Relaxed structures: K2WF4Cl2

In K2WF4Cl2, every K atom was replaced by Na, Rb or Cs. Each began in the structure of K2WF4Cl2, and the atoms and the lattice relaxed within its symmetry.

Rb2WF4Cl2 (P4/mmm), held on the lattice of K2WF4Cl2, relaxed in PBE (GPAW):
{"group": "P4/mmm", "cell": {"a": 4.227, "c": 11.084}, "sites": [["Cl", "2f", 0, 0.5, 0], ["F", "2e", 0, 0.5, 0.5], ["F", "2g", 0, 0, 0.3223], ["Rb", "2h", 0.5, 0.5, 0.2067], ["W", "1b", 0, 0, 0.5]]}
